Relaxed structures from a DFT study of these cases:
- (benzene)(1,3-cyclohexadiene)ruthenium adsorbed on a full inhibitor layer of acetic acid (bound by AcOH + OH* → C2H3O2* + H2O; 0.7 per nm²) on methylated amorphous SiO2 (a model of SiOCH), with 2.8 Si-CH3 and 1.4 OH per nm²
- the reaction O-H* + Ru(C6H6)(chd) → O-Ru(C6H6)(chd·H)* (Ru(C6H6)(chd) = (benzene)(1,3-cyclohexadiene)ruthenium) at a full inhibitor layer of acetic acid (bound by AcOH + OH* → C2H3O2* + H2O; 0.7 per nm²) on methylated amorphous SiO2 (a model of SiOCH), with 2.8 Si-CH3 and 1.4 OH per nm²
- the reaction [C2H3O2]* + Ru(C6H6)(chd) → [C2H3O2]Ru(C6H6)* + chd (Ru(C6H6)(chd) = (benzene)(1,3-cyclohexadiene)ruthenium) at a full inhibitor layer of acetic acid (bound by AcOH + OH* → C2H3O2* + H2O; 0.7 per nm²) on methylated amorphous SiO2 (a model of SiOCH), with 2.8 Si-CH3 and 1.4 OH per nm²

They can include metastable forms and reference structures, such as a clean host or a free molecule. Learned potentials proposed many of the starting structures, and made any amorphous part.

A slab (C12H28O57RuSi29), relaxed in r2SCAN+rVV10 with the first 34 atoms held:
127
Lattice="12.0481 0 0 -0.1842 12.0409 0 0 0 27.5" pbc="T T F"
H 6.495 8.504 6
H 1.397 2.37 6.221
H 5.891 4.253 6.189
H 11.44 11.547 6.235
O 0.269 11.591 6.618
O 0.771 2.226 6.933
O 8.161 3.645 7.092
H 10.633 4.226 7.212
Si 6.606 3.958 7.436
Si 6.571 8.685 7.449
Si 0.771 0.764 7.654
O 7.192 10.182 7.743
H 2.94 4.14 7.884
Si 9.444 3.98 8.027
O 5.941 2.668 8.148
O 7.549 7.546 8.092
O 5.076 8.57 8.086
O 2.237 0.405 8.21
O 6.488 5.182 8.481
O 9.145 0.083 8.704
O 11.695 0.874 8.784
O 9.067 5.368 8.81
O 3.884 10.753 8.875
O 9.703 2.679 8.951
Si 7.654 6.183 8.968
Si 7.948 10.878 9
Si 3.326 0.06 9.347
Si 10.2 1.178 9.301
Si 4.285 9.267 9.312
O 8.806 9.659 9.647
O 2.968 8.441 9.835
O 6.863 11.426 10.101
O 5.329 9.28 10.562
O 2.308 11.819 10.685
Si 3.015 4.299 9.335
O 3.006 5.893 9.48
O 4.476 1.164 9.663
Si 5.37 2.514 9.672
O 4.386 3.746 9.99
O 1.804 3.6 10.159
O 7.303 6.468 10.514
Si 2.851 7.027 10.591
O 6.543 2.629 10.816
O 10.331 1.083 10.905
Si 9.217 9.472 11.203
O 1.418 6.801 11.319
O 10.712 9.994 11.429
O 11.737 3.252 11.567
O 4.142 7.037 11.586
Si 1.311 3.317 11.679
O 9.023 7.963 11.719
Si 7.104 11.458 11.713
Si 10.484 2.317 11.941
O 9.057 3.14 11.894
Si 7.671 7.095 11.949
Si 4.97 8.409 11.925
Si 7.586 2.406 12.042
Si 2.018 0.298 12.136
O 7.94 0.841 12.058
O 8.208 10.359 12.09
O 1.982 1.931 12.219
O 0.323 11.832 12.32
O 6.416 7.979 12.514
O 1.69 4.575 12.657
Si 11.474 10.57 12.727
O 5.882 11.248 12.748
Si 1.165 6.122 12.779
O 3.985 9.245 12.89
O 7.984 5.959 13.027
O 0.333 9.338 13.23
O 2.767 11.609 13.231
O 10.792 1.774 13.429
O 11.7 6.135 13.372
O 7.092 2.741 13.552
H 9.232 3.923 13.697
O 1.937 7.159 13.782
O 10.401 11.164 13.817
Si 3.355 10.29 13.968
Si 1.148 8.486 14.348
Si 10.314 0.611 14.433
Si 5.973 11.22 14.413
O 9.212 4.302 14.587
Si 8.499 5.775 14.564
H 7.005 9.059 14.702
H 8.259 10.289 14.688
O 8.794 0.947 14.807
O 6.271 0.696 14.937
Si 7.413 1.838 14.911
H 4.044 1.931 14.929
Si 11.278 6.523 14.938
O 9.683 6.847 14.932
O 2.265 9.51 14.894
C 7.255 10.066 15.039
O 4.533 10.721 14.962
H 1.636 2.842 15.099
O 0.022 7.916 15.36
H 6.253 5.373 15.453
C 7.101 6.002 15.731
H 6.769 7.042 15.699
O 11.228 0.685 15.796
H 11.41 4.238 15.824
C 3.561 2.103 15.883
C 2.216 2.566 15.973
C 11.794 5.215 16.115
H 7.242 10.073 16.132
H 0.835 5.157 16.166
H 10.119 10.043 16.231
C 7.378 2.741 16.503
H 6.464 3.322 16.622
H 8.245 3.383 16.63
C 11.349 11.725 16.645
Ru 2.307 0.682 16.741
H 7.378 5.776 16.761
C 10.28 10.769 17.035
H 5.114 1.188 17.071
C 4.165 1.706 17.125
H 11.434 5.442 17.122
O 0.449 11.64 17.069
H 9.336 11.289 17.205
H 7.384 1.986 17.294
C 1.672 2.578 17.324
H 0.612 2.788 17.43
H 10.584 10.227 17.927
C 3.818 2.412 18.354
C 2.55 2.871 18.456
H 4.546 2.534 19.151
H 2.186 3.396 19.332
